Relaxed point defects in Ag3SbS4 (Pmn21)

Each is one defect in a periodic cell, named by the atoms that it adds and removes. Nearby atoms may have rearranged, and its site needn't be the most stable one. Unless it was free, the lattice is the bulk crystal's, which may come from another functional.

One interstitial H atom (Ag18HS24Sb6, charge +1), loosely relaxed in r2SCAN:
49
Lattice="0 7.1066 -6.7604 8.0638 0 -6.7604 -8.0638 -7.1066 -6.7604" pbc="T T T"
Ag 1.951 2.029 -17.172
Sb -0.041 -1.288 -17.015
S -1.982 -2.433 -16.267
S -0.074 0.929 -16.164
Ag -2.136 -2.285 -13.772
Ag 6.106 4.675 -13.772
Ag 2.035 -2.293 -13.713
Ag -0.119 1.099 -13.617
Sb -4.078 1.241 -13.64
Sb 4 1.237 -13.635
Ag -0.07 -6.04 -13.541
S -2.122 -4.671 -12.862
S -2.152 2.416 -12.864
S 2.012 2.371 -12.904
Ag 2.311 4.827 -12.836
S -0.051 -1.273 -12.671
S -4.026 -0.948 -12.746
Ag -1.902 2.274 -10.365
Ag 1.874 2.266 -10.385
Ag -6.13 -4.851 -10.323
Ag -2.001 -4.835 -10.349
Sb -0.177 -1.202 -10.324
Ag 4.229 -0.894 -10.266
Ag 6.075 2.234 -10.305
Ag -4.142 -1.055 -10.176
Ag 3.991 5.982 -10.188
S 1.914 -2.45 -9.78
S -6.166 -2.422 -9.46
S -2.027 -2.405 -9.49
S -1.972 4.688 -9.501
S 1.901 4.687 -9.446
S -0.026 0.932 -9.338
S -4.062 -5.843 -9.248
S -4.007 1.323 -9.246
S 3.946 1.353 -9.222
H 1.688 -2.457 -8.424
Ag -2.093 -2.289 -6.973
Ag 2.084 4.825 -6.924
Ag -0.02 1.052 -6.757
Sb 4.001 1.29 -6.848
S -6.028 -4.721 -6.123
S -2.125 2.344 -6.057
S 2.041 2.399 -6.074
S -4.05 -0.977 -6.022
S 4.297 -0.909 -5.994
S -0.001 5.801 -5.863
S -0.012 -1.335 -5.843
Sb -0.028 -1.251 -3.453
S -0.041 0.948 -2.599

One interstitial H atom (Ag18HS24Sb6, charge -1), loosely relaxed in r2SCAN:
49
Lattice="0 7.1066 -6.7604 8.0638 0 -6.7604 -8.0638 -7.1066 -6.7604" pbc="T T T"
Ag 1.957 2.282 -17.233
Sb 0.004 -1.241 -17.047
S -1.919 -2.409 -16.258
S -0.004 0.972 -16.213
Ag -2.118 -2.324 -13.75
Ag 2.003 -2.288 -13.791
Ag 5.874 4.817 -13.794
Sb 4.024 1.028 -13.709
Sb -4.03 1.191 -13.665
Ag -0.106 -6.155 -13.626
Ag 0.225 0.996 -13.645
S -1.984 2.183 -12.973
S 2.162 2.431 -12.962
S -2.083 -4.716 -12.836
S -4.056 -1.012 -12.793
S -0.036 -1.335 -12.639
Ag 1.959 2.229 -10.505
Ag -1.872 2.325 -10.45
Ag 6.166 2.292 -10.513
Ag -6.072 -4.795 -10.328
Ag -1.928 -4.71 -10.291
Sb -0.009 -1.223 -10.261
Ag -4.066 -0.79 -10.191
Ag 4.048 6 -10.206
Ag 3.995 -0.873 -10.056
S 1.862 -2.428 -9.466
S -6.074 -2.324 -9.507
S -2.019 -2.268 -9.498
S -1.88 4.739 -9.511
S 1.953 4.701 -9.543
S 0.026 0.985 -9.406
S -4.005 -5.831 -9.284
S -3.999 1.579 -9.324
S 4.057 1.451 -9.245
Ag -1.944 -2.361 -7.001
Ag 2.108 -2.274 -6.98
Ag 2.027 4.851 -7.039
Sb 4.009 1.307 -6.865
Ag -0.093 1.197 -6.818
S -6.058 -4.864 -6.226
S -2.189 2.443 -6.207
S 2.064 2.445 -6.096
S 4.032 -0.908 -6.022
S 0.035 -1.203 -5.907
S -0.067 5.721 -5.891
S -4.003 -1.928 -5.593
H -4.019 -3.134 -5.032
Sb 0.025 -1.213 -3.539
S -0.011 0.996 -2.665

One interstitial H atom (Ag18HS24Sb6, atomic moments summing to 0.7 μB), loosely relaxed in r2SCAN:
49
Lattice="0 7.1066 -6.7604 8.0638 0 -6.7604 -8.0638 -7.1066 -6.7604" pbc="T T T"
Ag 1.957 1.985 -17.177
Sb -0.06 -1.282 -17.002
S -2.004 -2.408 -16.236
S -0.084 0.937 -16.159
Ag 6.111 4.679 -13.791
Ag -2.1 -2.278 -13.712
Ag 1.98 -2.216 -13.653
Sb -4.099 1.249 -13.667
Ag -0.129 1.019 -13.583
Sb 3.995 1.23 -13.636
Ag -0.07 -6.034 -13.534
S -2.135 -4.681 -12.855
S 1.999 2.349 -12.908
S -2.167 2.41 -12.904
Ag 2.269 4.806 -12.858
S -4.067 -0.949 -12.792
S -0.085 -1.28 -12.542
Ag 1.85 2.189 -10.383
Ag -2.027 2.394 -10.411
Ag -6.094 -4.805 -10.317
Ag -1.983 -4.776 -10.325
Ag 6.143 2.277 -10.297
Ag -4.159 -1.098 -10.244
Ag 4.059 -0.881 -10.194
Ag 3.962 5.963 -10.208
Sb -0.06 -1.243 -10.136
S 2.286 -2.64 -9.72
S -2.122 -2.387 -9.514
S 1.894 4.671 -9.485
S -6.192 -2.403 -9.42
S -0.164 1.078 -9.406
S -4.054 -5.864 -9.274
S -3.985 1.237 -9.239
S 3.978 1.424 -9.232
H 2.081 -2.618 -8.393
Ag -2.127 -2.278 -7.025
Ag 2.055 4.795 -6.965
Ag -0.059 1.052 -6.882
Sb 3.987 1.292 -6.859
S -6.035 -4.7 -6.139
S 2.022 2.38 -6.072
S -4.046 -0.959 -5.99
S 4.266 -0.917 -6.024
S -2.147 2.361 -6.047
S -0.041 -1.303 -5.88
S -0.006 5.8 -5.858
Sb -0.016 -1.232 -3.488
S -1.98 -2.319 -2.755
S -0.002 0.96 -2.604

One interstitial Cl atom (Ag18ClS24Sb6, charge -1), loosely relaxed in r2SCAN:
49
Lattice="0 7.1066 -6.7604 8.0638 0 -6.7604 -8.0638 -7.1066 -6.7604" pbc="T T T"
Sb 0.006 -1.394 -16.989
Ag 2.095 2.374 -16.865
S 0.004 0.771 -16.139
Ag 1.842 -2.358 -13.724
Ag -1.903 -2.309 -13.727
Sb -3.952 1.15 -13.705
Ag 0.098 1.431 -13.665
Ag 6.02 4.701 -13.728
Sb 4.019 1.235 -13.639
Ag -0.001 -6.09 -13.499
S -2.232 -4.786 -12.912
S -2.096 2.415 -12.897
S 2.193 2.571 -12.892
S -3.957 -1.054 -12.817
S 3.885 -0.972 -12.793
S -0.014 -0.887 -12.717
Cl 0.034 -3.78 -11.437
Ag -6.09 -5.002 -10.377
Sb -0.004 -1.335 -10.353
Ag 6.156 2.141 -10.372
Ag -1.925 2.219 -10.385
Ag 1.887 2.203 -10.428
Ag -4.137 -1.145 -10.262
Ag 4.104 -1.043 -10.259
Ag -2.072 -4.767 -10.233
Ag 4.063 5.869 -10.227
S -6.117 -2.571 -9.487
S 6.128 4.549 -9.487
S 1.944 4.629 -9.477
S -1.956 4.659 -9.49
S -2.024 -2.241 -9.387
S 2.026 -2.212 -9.373
S -0.019 0.904 -9.446
S -3.986 -5.974 -9.321
S -3.992 1.217 -9.252
S 3.989 1.312 -9.32
Sb 3.957 1.198 -6.954
Ag -2.204 -2.264 -6.897
Ag 2.032 -2.045 -6.913
Ag 0.015 0.958 -6.924
Ag 2.089 4.773 -6.947
S -5.823 -4.821 -6.134
S -2.053 2.292 -6.115
S 2.019 2.323 -6.128
S 4.121 -0.983 -6.029
S -0.002 5.738 -5.851
S -0.089 -1.338 -5.819
Sb 0.006 -1.316 -3.451
S 0.004 0.878 -2.564

One interstitial Cl atom (Ag18ClS24Sb6, charge +1), loosely relaxed in r2SCAN:
49
Lattice="0 7.1066 -6.7604 8.0638 0 -6.7604 -8.0638 -7.1066 -6.7604" pbc="T T T"
Ag 2.211 2.422 -17.194
Sb 0.069 -1.288 -17.076
S -1.954 -2.277 -16.297
S 0.283 0.937 -16.265
Ag -1.952 -1.433 -13.994
Ag 2.078 -2.304 -13.8
Ag 5.89 4.679 -13.788
Ag -0.063 1.167 -13.725
Sb 4.007 1.241 -13.657
Sb -4.057 1.316 -13.628
S 2.05 2.39 -12.918
S -2.111 2.447 -12.849
Cl -1.369 -3.863 -12.742
S -4.032 -0.883 -12.749
S 0.139 -1.138 -12.638
S -2.114 -5.792 -12.529
Ag -5.994 -4.891 -10.433
Ag 2 2.257 -10.431
Sb 0.033 -1.171 -10.26
Ag 4.027 -1.023 -10.271
Ag -1.872 2.357 -10.319
Ag 6.195 2.366 -10.261
Ag 3.975 6.098 -10.288
Ag -4.081 -1.097 -10.161
Ag -1.68 -4.727 -9.577
S 1.958 4.699 -9.579
S -6.095 -2.479 -9.528
S -1.932 -2.279 -9.471
S 1.963 -2.343 -9.502
S -1.947 4.778 -9.532
S 0.045 1.024 -9.381
S -3.938 1.291 -9.267
S 4.074 1.346 -9.3
S -3.946 -5.781 -9.25
Ag 2.141 4.927 -7.109
Ag -7.567 -6.574 -7.011
Ag 1.94 -2.349 -7.001
Sb 3.825 1.102 -6.977
Ag -2.073 -2.243 -6.939
Ag -0.007 1.186 -6.827
S -6.043 -4.711 -6.161
S 2.103 2.501 -6.158
S 3.958 -1.092 -6.092
S -4.056 -0.967 -6.046
S -2.137 2.355 -6.03
S -0.014 -1.201 -5.902
S -0.015 5.498 -5.91
Sb 0.015 -1.231 -3.538
S 0.071 0.983 -2.673

One interstitial Cl atom (Ag18ClS24Sb6, atomic moments summing to 0.7 μB), loosely relaxed in r2SCAN:
49
Lattice="0 7.1066 -6.7604 8.0638 0 -6.7604 -8.0638 -7.1066 -6.7604" pbc="T T T"
Ag 2.15 2.415 -17.182
Sb 0.132 -1.178 -17.058
S -1.766 -2.296 -16.182
S 0.204 1.039 -16.237
Ag 2.138 -2.205 -13.824
Ag 6.264 4.61 -13.82
Ag -1.925 -1.942 -13.732
Ag 0.008 1.164 -13.699
Sb 4.025 1.3 -13.677
Sb -3.934 1.36 -13.681
Ag 0.191 -6.035 -13.609
S 2.076 2.473 -13.001
S -1.995 2.506 -12.913
Cl -1.66 -4.364 -12.825
S -3.95 -0.827 -12.77
S 0.174 -1.125 -12.633
S 4.274 5.386 -12.351
Ag -5.888 -4.795 -10.499
Ag 2.008 2.152 -10.53
Ag -1.871 2.49 -10.383
Sb 0.067 -1.161 -10.274
Ag -1.776 -4.716 -10.2
Ag -3.994 -0.987 -10.2
Ag 3.977 -0.729 -10.249
Ag 6.39 2.42 -10.191
Ag 3.96 5.849 -9.743
S -6.008 -2.377 -9.555
S -1.891 -2.286 -9.528
S 2.027 -2.3 -9.519
S 1.833 4.588 -9.537
S 0.004 1.052 -9.403
S -3.894 -5.833 -9.301
S -3.898 1.384 -9.286
S 4.142 1.651 -9.316
Sb 3.004 0.736 -7.374
Ag 2.263 4.971 -7.101
Ag -2.046 -2.186 -7.019
Ag 2.149 -2.125 -6.964
Ag -0.107 1.22 -6.813
S -5.859 -4.597 -6.161
S 2.004 2.621 -6.198
S -3.989 -0.9 -6.053
S -2.136 2.375 -5.97
S 0.013 -1.201 -5.884
S 0.119 5.853 -5.912
S 4.896 0.204 -5.765
Sb 0.02 -1.162 -3.512
S -2.003 -2.188 -2.764
S 0.207 1.028 -2.634

One interstitial F atom (Ag18FS24Sb6, charge -1), loosely relaxed in r2SCAN:
49
Lattice="0 7.1066 -6.7604 8.0638 0 -6.7604 -8.0638 -7.1066 -6.7604" pbc="T T T"
Ag 2.021 2.25 -17.053
Sb -0.006 -1.289 -17.029
S -1.957 -2.437 -16.286
S -0.001 0.902 -16.161
Ag -1.981 -2.279 -13.751
Ag 1.916 -2.266 -13.773
Ag 5.987 4.746 -13.748
Sb -4.048 1.256 -13.646
Sb 4.039 1.259 -13.638
Ag 0.051 1.385 -13.58
Ag 0.001 -5.976 -13.476
S -2.132 -4.684 -12.855
S -4.006 -0.96 -12.803
S -0.027 -1.002 -12.766
S -2.147 2.446 -12.848
S 2.185 2.536 -12.849
F 0.006 -3.485 -11.245
Ag -6.124 -4.917 -10.398
Sb 0.005 -1.599 -10.443
Ag 1.844 2.134 -10.364
Ag 6.194 2.228 -10.361
Ag -1.976 -4.825 -10.285
Ag -1.79 2.197 -10.326
Ag -4.08 -1.059 -10.23
Ag 4.061 -1.032 -10.205
Ag 3.99 5.982 -10.179
S -6.125 -2.46 -9.531
S 0.007 0.696 -9.495
S 1.936 4.619 -9.501
S -1.948 4.667 -9.516
S -2.044 -2.352 -9.43
S 2.048 -2.368 -9.429
S -4.044 -5.85 -9.261
S 4.045 1.355 -9.275
S -3.97 1.306 -9.244
Ag 2.076 -2.114 -6.962
Ag 0.023 1.015 -6.999
Ag 2.075 4.831 -6.979
Ag -2.131 -2.235 -6.933
Sb 4.037 1.269 -6.906
S -5.948 -4.68 -6.096
S -2.035 2.333 -6.119
S 2.062 2.373 -6.145
S -4.112 -0.944 -6.015
S 4.113 -0.921 -6.005
S -0.017 5.811 -5.891
S -0.029 -1.287 -5.848
Sb 0.008 -1.295 -3.479
S 0.011 0.895 -2.573

One interstitial F atom (Ag18FS24Sb6, charge +1), loosely relaxed in r2SCAN:
49
Lattice="0 7.1066 -6.7604 8.0638 0 -6.7604 -8.0638 -7.1066 -6.7604" pbc="T T T"
Ag 2.542 2.661 -17.223
Sb 0.012 -1.509 -17.094
S -1.992 -2.418 -16.254
S 0.544 0.715 -16.108
Ag 6.009 4.726 -13.771
Ag -2.144 -2.31 -13.743
Ag 2.05 -2.21 -13.724
Ag 0.064 0.989 -13.578
Sb -4.01 1.203 -13.637
Sb 4.065 1.257 -13.617
Ag 0.026 -5.976 -13.523
S -2.118 -4.719 -12.883
S -2.025 2.278 -12.857
S 2.092 2.419 -12.927
S -4.074 -1.002 -12.777
S -0.068 -1.372 -12.588
Ag -2.78 -4.114 -10.554
Ag -5.888 -5.046 -10.359
Ag 2.017 2.229 -10.438
Ag -4.063 -1.177 -10.25
Ag 6.182 2.227 -10.295
Ag -1.912 2.284 -10.327
Ag 3.913 5.901 -10.284
Sb -0.023 -1.218 -10.212
Ag 3.949 -1.118 -10.166
F -0.644 -5.472 -10.035
S -6.108 -2.532 -9.469
S 1.898 4.629 -9.47
S -1.977 4.723 -9.51
S 0.06 1.01 -9.404
S 1.883 -2.357 -9.328
S 4.059 1.281 -9.276
S -3.844 -6.004 -9.239
S -1.953 -2.206 -9.236
S -3.947 1.188 -9.236
Ag 2.028 4.774 -6.976
Sb 4.019 1.238 -6.912
Ag 2.075 -2.205 -6.805
Ag 0.008 1.054 -6.85
Ag -2.149 -2.398 -6.69
S -5.926 -4.675 -6.136
S -2.059 2.372 -6.057
S 2.087 2.364 -6.082
S 4.126 -0.965 -6.041
S -4.072 -0.939 -5.967
S -0.027 5.83 -5.914
S -0.039 -1.264 -5.818
Sb -0.006 -1.251 -3.453
S 0.075 0.956 -2.578

One interstitial F atom (Ag18FS24Sb6, atomic moments summing to 0.7 μB), loosely relaxed in r2SCAN:
49
Lattice="0 7.1066 -6.7604 8.0638 0 -6.7604 -8.0638 -7.1066 -6.7604" pbc="T T T"
Ag 2.445 2.604 -17.256
Sb -0.125 -1.225 -17.069
S 0.703 1.065 -15.982
Ag -2.137 -2.364 -13.794
Ag 1.972 -2.187 -13.848
Ag 6.01 4.706 -13.758
Sb -4.02 1.212 -13.658
Sb 4.072 1.234 -13.604
Ag 0.084 1.038 -13.548
Ag 0.051 -6.114 -13.446
S -2.096 -4.763 -12.852
S -2.043 2.3 -12.868
S -4.008 -0.974 -12.756
S 2.167 2.439 -12.833
S -0.09 -1.343 -12.607
Ag -2.831 -4.138 -10.538
Ag -5.966 -4.916 -10.374
Ag 6.228 2.145 -10.331
Ag 2.042 2.219 -10.344
Ag -1.901 2.274 -10.342
Ag -4.19 -1.178 -10.212
Sb -0.04 -1.23 -10.232
Ag 3.983 -1.121 -10.206
Ag 4.047 5.825 -10.236
F -0.698 -5.384 -9.925
S -6.258 -2.465 -9.555
S 6.075 4.53 -9.508
S 1.933 4.635 -9.475
S -1.971 4.703 -9.516
S 1.899 -2.333 -9.37
S 0.049 0.993 -9.399
S -3.951 -6.009 -9.261
S -2 -2.179 -9.275
S 4.095 1.243 -9.255
S -3.934 1.204 -9.22
Ag 2.131 4.804 -6.975
Ag 2.075 -2.224 -6.858
Sb 4.044 1.197 -6.888
Ag 0.058 1.023 -6.837
Ag -2.147 -2.375 -6.729
S -5.94 -4.66 -6.181
S -2.031 2.325 -6.078
S 2.117 2.368 -6.118
S -4.116 -0.977 -6.001
S 4.118 -1 -6.015
S 0.013 5.686 -5.957
S -0.029 -1.299 -5.817
Sb 0.013 -1.275 -3.444
S 0.091 0.919 -2.562

One interstitial Na atom (Ag18NaS24Sb6, charge +1), relaxed in r2SCAN:
49
Lattice="0 7.1066 -6.7604 8.0638 0 -6.7604 -8.0638 -7.1066 -6.7604" pbc="T T T"
Ag 1.928 2.27 -17.076
Sb -0.014 -1.29 -16.967
S -1.951 -2.421 -16.146
S 0.017 0.909 -16.073
Na -0.015 -3.879 -14.653
Ag 5.931 4.846 -13.796
Ag -2.358 -2.169 -13.585
Ag 2.187 -1.96 -13.629
Sb -4.052 1.294 -13.62
Sb 4.065 1.297 -13.627
Ag 0.047 1.033 -13.489
S 2.102 2.425 -12.869
S -2.108 -4.658 -12.841
S -2.078 2.356 -12.842
Ag 0.099 -5.999 -12.67
S -4.225 -0.859 -12.653
S -0.075 -1.367 -12.631
Ag -6.069 -4.954 -10.393
Ag 1.95 2.213 -10.374
Ag 6.137 2.24 -10.398
Ag -1.842 -4.823 -10.307
Ag -1.92 2.281 -10.323
Sb -0.002 -1.265 -10.236
Ag 4.021 -1.055 -10.128
Ag 3.989 6.038 -10.131
Ag -4.069 -1.092 -10.05
S -1.955 -2.404 -9.491
S 1.949 -2.401 -9.48
S -1.942 4.717 -9.525
S 1.929 4.67 -9.512
S -6.155 -2.467 -9.398
S -0.008 0.939 -9.377
S -3.98 -5.788 -9.233
S -4.024 1.316 -9.242
S 4.05 1.34 -9.241
Ag -2.039 -2.367 -6.978
Ag 2.136 -2.247 -6.964
Ag 2.032 4.841 -7.028
Sb 4.03 1.254 -6.875
Ag 0.019 1.08 -6.784
S -5.937 -4.533 -6.085
S 2.1 2.427 -6.117
S -2.055 2.451 -6.134
S 4.081 -0.925 -5.957
S 0.018 -1.321 -5.91
S -3.858 -0.883 -5.949
S -0.044 5.746 -5.817
Sb 0.005 -1.264 -3.537
S -0.001 0.914 -2.632

One interstitial Na atom (Ag18NaS24Sb6, charge -1), loosely relaxed in r2SCAN:
49
Lattice="0 7.1066 -6.7604 8.0638 0 -6.7604 -8.0638 -7.1066 -6.7604" pbc="T T T"
Sb -0.225 -1.304 -16.939
S 0.261 0.928 -16.256
S -2.299 -2.145 -16.169
Sb -3.897 0.9 -13.828
Ag 5.981 4.813 -13.775
Ag 2.061 -2.531 -13.662
Ag -1.992 -2.169 -13.66
Ag -0.005 1.199 -13.683
Sb 4.007 1.424 -13.6
Ag 0.115 -6.202 -13.535
S -1.969 -4.761 -13.042
S -2.125 2.388 -12.993
S 2.046 2.525 -12.802
S 0.125 -1.176 -12.638
S -3.969 -1.434 -12.317
Ag 2.241 -4.212 -10.569
Ag -3.987 -3.098 -10.569
Ag -1.859 2.337 -10.561
Ag -1.535 -4.8 -10.521
Ag 4.159 -0.924 -10.391
Na -5.268 -0.165 -10.404
Sb 0.072 -1.082 -10.26
Ag 1.924 2.43 -10.276
Ag 3.826 6.529 -10.3
Ag 6.088 2.518 -10.212
S -3.899 -5.312 -9.475
S -1.965 4.752 -9.517
S 1.946 4.911 -9.472
S -6.459 -2.577 -9.383
S -1.648 -2.413 -9.392
S 2.082 -2.061 -9.407
S -0.052 1.117 -9.358
S 4.015 1.375 -9.295
S -3.957 1.758 -9.164
Ag -2.264 -2.324 -6.954
Ag 2.205 4.99 -7.004
Ag 1.996 -2.155 -6.886
Sb 4.056 1.299 -6.926
Ag -0.086 1.051 -6.789
S 2.039 2.393 -6.281
S -4.121 -0.86 -6.159
S -5.844 -4.954 -6.135
S 4.061 -0.91 -6.073
S -2.087 2.46 -5.986
S -0.14 -1.293 -5.848
S -0.02 5.67 -5.789
Ag 1.861 2.042 -3.802
Sb -0.059 -1.157 -3.484
S -0.077 1.041 -2.598

One interstitial Na atom (Ag18NaS24Sb6, atomic moments summing to 0.7 μB), loosely relaxed in r2SCAN:
49
Lattice="0 7.1066 -6.7604 8.0638 0 -6.7604 -8.0638 -7.1066 -6.7604" pbc="T T T"
Ag 1.901 2.262 -17.095
Sb -0.11 -1.213 -17.04
S -2.033 -2.502 -16.068
S 0.087 1.025 -15.942
Na -0.036 -3.856 -14.657
Ag 5.96 4.883 -13.85
Ag 2.177 -1.899 -13.74
Ag -2.393 -2.159 -13.566
Sb -4.044 1.3 -13.613
Sb 4.079 1.307 -13.632
Ag 0.073 1.048 -13.438
S 2.138 2.446 -12.853
S -2.085 -4.679 -12.774
S -2.075 2.375 -12.825
Ag 0.131 -6.045 -12.693
S -0.072 -1.347 -12.595
S -4.231 -0.834 -12.605
Ag -6.079 -4.912 -10.362
Ag 1.962 2.179 -10.373
Ag 6.133 2.264 -10.425
Ag -1.78 -4.863 -10.253
Ag -1.923 2.252 -10.309
Sb -0.009 -1.28 -10.215
Ag 3.978 -1.043 -10.147
Ag 4.055 5.981 -10.112
Ag -4.14 -1.121 -9.997
S 1.936 4.637 -9.573
S -1.986 4.694 -9.589
S -1.975 -2.388 -9.48
S 1.952 -2.399 -9.46
S -6.209 -2.456 -9.427
S 0.001 0.928 -9.374
S -3.983 -5.821 -9.224
S -4.017 1.315 -9.233
S 4.054 1.311 -9.213
Ag 2.097 4.789 -7.08
Ag -2.051 -2.358 -6.974
Ag 2.139 -2.224 -6.955
Ag 0.027 1.087 -6.774
Sb 4.048 1.247 -6.844
S -2.048 2.466 -6.154
S -5.926 -4.5 -6.08
S 2.112 2.421 -6.098
S -3.88 -0.874 -5.956
S 4.094 -0.94 -5.952
S 0.016 5.704 -6.033
S 0.008 -1.3 -5.909
Sb -0.008 -1.293 -3.536
S -0.018 0.891 -2.67

One interstitial Cu atom (Ag18CuS24Sb6, charge +1), loosely relaxed in r2SCAN:
49
Lattice="0 7.1066 -6.7604 8.0638 0 -6.7604 -8.0638 -7.1066 -6.7604" pbc="T T T"
Ag 1.902 2.174 -17.116
Sb 0.022 -1.307 -16.887
S -1.941 -2.451 -16.213
S 0.055 0.89 -16.011
Ag -2.078 -2.349 -13.702
Ag 2.114 -2.087 -13.658
Ag 5.962 4.883 -13.736
Sb -3.889 1.214 -13.612
Sb 4.079 1.271 -13.61
Ag 0.103 1.026 -13.427
S -1.979 2.364 -12.814
S 2.135 2.408 -12.839
S -2.276 -4.703 -12.697
S -4.001 -0.981 -12.738
S -0.025 -1.36 -12.589
Cu -7.054 0.734 -12.641
Ag -5.792 -4.714 -10.353
Ag 1.945 2.205 -10.357
Ag 6.089 2.223 -10.319
Ag -1.886 2.29 -10.282
Ag -1.791 -4.842 -10.186
Sb 0.02 -1.293 -10.211
Ag 4.008 -1.098 -10.171
Ag -4.027 -1.032 -10.169
Ag 4.007 5.932 -10.175
S 1.959 -2.477 -9.498
S -1.959 -2.414 -9.497
S 1.939 4.635 -9.459
S -1.928 4.733 -9.472
S -6.065 -2.403 -9.385
S 0.014 0.907 -9.338
S -3.915 -5.909 -9.219
S -3.997 1.331 -9.224
S 4.006 1.276 -9.204
Ag 7.206 1.439 -7.608
Ag -2.048 -2.364 -6.987
Ag 2.102 -2.311 -7.003
Ag 2.04 4.857 -6.953
Ag -0.068 1.039 -6.773
Sb 3.887 1.237 -6.831
S -5.817 -4.634 -6.092
S 1.978 2.428 -6.084
S -2.068 2.459 -6.08
S 4.019 -0.964 -5.972
S -3.901 -0.933 -5.972
S 0.025 -1.364 -5.911
S 0.001 5.932 -5.781
Sb 0.037 -1.33 -3.547
S 0.186 0.967 -2.923

One interstitial Cu atom (Ag18CuS24Sb6, charge -1), loosely relaxed in r2SCAN:
49
Lattice="0 7.1066 -6.7604 8.0638 0 -6.7604 -8.0638 -7.1066 -6.7604" pbc="T T T"
Ag 1.834 1.804 -17.45
Sb -0.024 -1.301 -17.013
S -1.897 -2.515 -16.226
S -0.113 0.921 -16.196
Sb 4.049 0.928 -13.793
Ag 5.879 4.739 -13.758
Ag -2.122 -2.382 -13.695
Ag 2.082 -2.124 -13.736
Sb -3.996 1.21 -13.732
Ag -0.064 -6.194 -13.579
Ag 0.219 0.933 -13.638
S -1.949 2.242 -13.108
S 2.207 2.302 -12.893
S -2.052 -4.766 -12.774
S -4.046 -0.979 -12.815
S -0.056 -1.375 -12.593
Ag -1.817 2.457 -10.617
Cu 3.716 -3.26 -10.487
Ag 6.173 2.155 -10.499
Ag 1.858 2.194 -10.439
Ag -6.032 -4.68 -10.251
Ag -4.132 -0.575 -10.279
Ag 4.404 -0.441 -10.342
Ag -1.992 -4.572 -10.221
Sb -0.055 -1.263 -10.206
Ag 4.141 5.926 -10.246
S -6.034 -2.231 -9.453
S -2.161 -2.148 -9.453
S 2.039 4.683 -9.525
S -1.79 4.792 -9.469
S 1.717 -2.672 -9.435
S -0.085 0.993 -9.415
S -4.012 1.856 -9.416
S -3.989 -5.898 -9.341
S 4.011 1.596 -9.15
Ag 2.095 -2.422 -6.997
Ag 2.028 4.824 -7.019
Ag -2.017 -2.224 -6.938
Ag -0.039 1.161 -6.824
Sb 4.026 1.278 -6.79
S -6.024 -4.808 -6.349
S -2.184 2.354 -6.187
S 4.012 -0.968 -6.053
S 2.086 2.434 -6.035
S 0.102 -1.24 -5.896
S -0.07 5.677 -5.862
S -4.015 -1.89 -5.477
Sb 0.138 -1.199 -3.522
S 0.063 1.009 -2.636

One interstitial Cu atom (Ag18CuS24Sb6, atomic moments summing to 0.7 μB), loosely relaxed in r2SCAN:
49
Lattice="0 7.1066 -6.7604 8.0638 0 -6.7604 -8.0638 -7.1066 -6.7604" pbc="T T T"
Sb -0.001 -1.281 -17.066
Ag 2.004 2.313 -17.108
S -1.953 -2.397 -16.299
S 0.045 0.92 -16.202
Ag -2.266 -2.32 -13.8
Ag 2.195 -2.112 -13.843
Ag 5.927 4.796 -13.758
Ag 0.041 1.076 -13.678
Sb -4.034 1.281 -13.667
Sb 4.046 1.26 -13.657
Ag 0.047 -6.15 -13.628
Cu 0.008 -3.514 -12.928
S -1.996 2.328 -12.869
S 2.078 2.376 -12.901
S -1.926 -4.678 -12.798
S -4.068 -0.965 -12.803
S -0.021 -1.278 -12.595
Ag -6.054 -4.913 -10.372
Ag -1.945 2.288 -10.358
Ag 1.984 2.266 -10.396
Ag -1.882 -4.77 -10.272
Ag 6.106 2.27 -10.339
Ag 4.007 6.026 -10.266
Sb 0.008 -1.228 -10.177
Ag -4.066 -1.099 -10.247
Ag 4.023 -1.084 -10.193
S -6.133 -2.45 -9.536
S -1.959 -2.354 -9.454
S -1.947 4.71 -9.509
S 1.944 4.688 -9.516
S 1.947 -2.394 -9.441
S 0.005 0.997 -9.388
S -3.963 -5.833 -9.309
S -4.019 1.275 -9.274
S 4.016 1.285 -9.294
Ag 2.071 4.773 -7.007
Ag -2.079 -2.389 -6.926
Ag 2.078 -2.291 -6.913
Sb 4.003 1.307 -6.882
Ag -0.037 1.053 -6.825
S -6.075 -4.594 -6.082
S -2.09 2.396 -6.108
S 1.973 2.396 -6.108
S -3.963 -0.939 -6.004
S 4.031 -0.948 -6.049
S -0.024 -1.305 -5.873
S -0.023 5.756 -5.909
Sb 0.004 -1.266 -3.506
S -0.003 0.946 -2.659

One interstitial Li atom (Ag18LiS24Sb6, charge -1), loosely relaxed in r2SCAN:
49
Lattice="0 7.1066 -6.7604 8.0638 0 -6.7604 -8.0638 -7.1066 -6.7604" pbc="T T T"
Ag 1.709 1.954 -17.247
Sb -0.042 -1.266 -17.046
S -0.221 0.915 -16.134
Sb 4.053 0.872 -13.96
Ag -2.096 -2.314 -13.782
Ag 2.182 -2.038 -13.79
Sb -4.031 1.206 -13.776
Ag 5.856 4.641 -13.757
Ag -0.008 -6.044 -13.562
Ag 0.113 1.082 -13.513
S -2.1 2.408 -13.064
S 2.234 2.253 -12.989
S -4.061 -0.974 -12.871
S -2.074 -4.696 -12.808
S -0.044 -1.328 -12.631
S 4.027 -1.237 -12.294
Ag 6.17 2.147 -10.535
Ag -1.61 2.194 -10.507
Ag 2.112 2.222 -10.523
Ag -6.092 -4.678 -10.304
Ag -2.002 -4.525 -10.259
Sb -0.042 -1.248 -10.253
Ag -4.113 -0.437 -10.305
Ag 4.073 5.929 -10.242
Ag 3.91 -1.161 -9.748
S -3.989 2.014 -9.642
S 1.723 -2.625 -9.486
S -6.036 -2.19 -9.521
S -2.147 -2.095 -9.488
S 6.157 4.577 -9.536
S -1.789 4.656 -9.501
S 1.995 4.653 -9.524
S -4.027 -5.875 -9.376
S 0.176 0.937 -9.375
S 4.104 1.295 -9.194
Ag 2.204 -2.448 -6.998
Ag -2.145 -2.069 -6.96
Ag 1.969 4.837 -7.014
Sb 4.029 1.291 -6.827
Ag -0.065 1.077 -6.742
S -5.942 -4.675 -6.273
S -2.197 2.257 -6.227
S 2.063 2.428 -6.085
S 4.048 -0.953 -6.04
S 0.11 -1.338 -5.896
S -0.111 5.785 -5.9
Li -4.06 -3.494 -4.736
Sb 0.078 -1.237 -3.524
S 0.051 0.978 -2.637
